Relaxed structures: AlAs/AlAs0.5P0.5 on AlAs0.5P0.5(001)

Each layer is strained to the substrate's lattice, and an alloy is one quasirandom cell.

A superlattice of the two layers (Al48As38P10), relaxed in r2SCAN:
96
Lattice="7.8687 0 0 0 7.8687 0 0 0 33.9621" pbc="T T T"
Al 3.934 3.97 0.724
Al 3.925 7.832 0.711
Al 0.009 7.866 0.74
Al 0 3.937 0.753
As 1.975 3.941 2.175
As 5.893 3.941 2.172
As 1.975 7.862 2.173
As 5.893 7.862 2.155
Al 1.976 1.967 3.601
Al 5.893 1.963 3.595
Al 1.968 5.901 3.614
Al 5.901 5.905 3.607
As 3.936 1.966 5.044
As 7.867 1.966 5.029
As 3.936 5.903 5.047
As 7.867 5.903 5.044
Al 0 0.003 6.475
Al 3.935 0 6.48
Al 3.935 3.934 6.479
Al 7.868 3.931 6.473
As 1.966 0.001 7.913
As 5.903 0.001 7.913
As 1.966 3.933 7.913
As 5.903 3.933 7.913
Al 5.902 1.967 9.349
Al 1.967 5.902 9.349
Al 5.902 5.902 9.348
Al 1.967 1.966 9.35
As 3.935 1.965 10.785
As 7.867 1.966 10.785
As 3.935 5.903 10.786
As 7.867 5.903 10.785
Al 3.938 0.001 12.225
Al 7.865 0 12.223
Al 0 3.934 12.216
Al 3.934 3.933 12.218
As 1.966 0.002 13.653
As 5.903 0.002 13.67
As 1.966 3.932 13.651
As 5.903 3.932 13.652
Al 1.961 1.968 15.091
Al 5.908 1.977 15.103
Al 1.967 5.901 15.082
Al 5.901 5.892 15.094
As 0.006 1.976 16.545
As 3.928 1.977 16.522
As 0.006 5.892 16.522
As 3.928 5.893 16.521
Al 3.932 0.001 17.939
Al 0.04 3.946 17.988
Al 3.896 3.934 17.972
Al 0.002 7.857 17.955
P 1.975 3.944 19.362
As 5.895 3.943 19.377
As 1.974 7.861 19.381
As 5.894 7.859 19.38
Al 1.97 2.019 20.744
Al 5.9 1.969 20.795
Al 2.006 5.851 20.777
Al 5.861 5.899 20.828
As 0.017 1.984 22.201
As 3.918 1.982 22.201
As 0.016 5.886 22.196
P 3.917 5.885 22.185
Al 3.931 3.984 23.603
Al 3.886 7.818 23.558
Al 0.05 7.866 23.607
Al 0.002 3.938 23.653
P 1.983 3.949 24.967
P 5.885 3.951 24.965
P 1.985 7.853 24.969
As 5.887 7.855 24.966
Al 2.014 1.97 26.283
Al 5.853 2.016 26.328
Al 1.971 5.898 26.328
Al 5.899 5.855 26.372
As 0.014 1.982 27.691
P 3.918 1.984 27.69
P 0.016 5.884 27.687
P 3.919 5.886 27.689
Al 0.002 7.818 29.049
Al 3.931 7.867 29.002
Al 3.885 3.937 29.053
Al 0.051 3.983 29.099
P 1.984 3.952 30.473
As 5.886 3.951 30.455
As 1.983 7.852 30.46
As 5.885 7.851 30.456
Al 1.97 2.007 31.827
Al 5.9 1.969 31.86
Al 2.021 5.863 31.882
Al 5.847 5.899 31.914
As 0.009 1.974 33.277
As 3.926 1.973 33.28
As 0.008 5.895 33.275
P 3.925 5.894 33.298
